Relaxed crystal structures

FeCl3 (C2/m), relaxed in r2SCAN+rVV10:
{"group": "C2/m", "cell": {"a": 18.71, "b": 3.395, "c": 5.832, "beta": 88.04}, "sites": [["Fe", "4i", 0.3527, 0, 0.0457], ["Cl", "4i", 0.4422, 0, 0.2642], ["Cl", "4i", 0.2202, 0, 0.767], ["Cl", "4i", 0.117, 0, 0.2221]]}

Fe2Cl5 (C2/m), relaxed in r2SCAN+rVV10:
{"group": "C2/m", "cell": {"a": 30.622, "b": 3.474, "c": 5.84, "beta": 90.47}, "sites": [["Fe", "4i", 0.1986, 0, 0.0161], ["Fe", "4i", 0.4119, 0, 0.0182], ["Cl", "4i", 0.2673, 0, 0.2314], ["Cl", "4i", 0.4641, 0, 0.2632], ["Cl", "4i", 0.1338, 0, 0.7784], ["Cl", "4i", 0.3325, 0, 0.7547], ["Cl", "4i", 0.0694, 0, 0.2329]]}

FeCl4 (P2/m), relaxed in r2SCAN+rVV10:
{"group": "P2/m", "cell": {"a": 5.665, "b": 3.469, "c": 5.782, "beta": 97.3}, "sites": [["Fe", "1a", 0, 0, 0], ["Cl", "2m", 0.2677, 0, 0.2996], ["Cl", "2n", 0.2101, 0.5, 0.8256]]}

FeCl3 (P-1), relaxed in r2SCAN+rVV10:
{"group": "P-1", "cell": {"a": 10.53, "b": 6.983, "c": 5.741, "alpha": 89.9, "beta": 90.75, "gamma": 59.06}, "sites": [["Fe", "1a", 0, 0, 0], ["Fe", "1c", 0, 0.5, 0], ["Fe", "2i", 0.3565, 0.4595, 0.0101], ["Cl", "2i", 0.104, 0.1721, 0.232], ["Cl", "2i", 0.4372, 0.1863, 0.2577], ["Cl", "2i", 0.7852, 0.1791, 0.2168], ["Cl", "2i", 0.1057, 0.6701, 0.2498], ["Cl", "2i", 0.4479, 0.6582, 0.2365], ["Cl", "2i", 0.7841, 0.6562, 0.2196]]}

FeCl3 (C2/m), relaxed in r2SCAN:
{"group": "C2/m", "cell": {"a": 19.684, "b": 3.381, "c": 6.086, "beta": 87.54}, "sites": [["Fe", "4i", 0.3555, 0, 0.0625], ["Cl", "4i", 0.4415, 0, 0.2649], ["Cl", "4i", 0.2156, 0, 0.7675], ["Cl", "4i", 0.1191, 0, 0.2016]]}
